Relaxed surfaces of BNC4Ni9 (P3m1)

Miller indices refer to the conventional cell with roughly a = 2.5 Å, c = 27.0 Å. A slab's termination, or an adsorbate's site, needn't be the most stable one. Unless it was free, the lattice is the bulk crystal's, which may come from another functional.

A (0001) slab (1 B, 4 C, 1 N and 9 Ni atoms, net moment 6.5 μB), relaxed in r2SCAN with the first 7 atoms held:
15
Lattice="2.481 0 0 -1.2405 2.1486 0 0 0 37.6818" pbc="T T F"
Ni 1.241 0.716 13.14
Ni 0 0 15.145
Ni 0 1.432 17.142
Ni 1.241 0.716 19.139
Ni 0 0 21.144
Ni 0 1.432 23.142
Ni 1.241 0.716 25.127
C 0 0 6.996
C 1.241 0.716 7.001
Ni 0 0 9.159
Ni 0 1.432 11.144
C 0 0 27.29
C 1.241 0.716 27.293
B 0 0 30.694
N 0 1.432 30.696
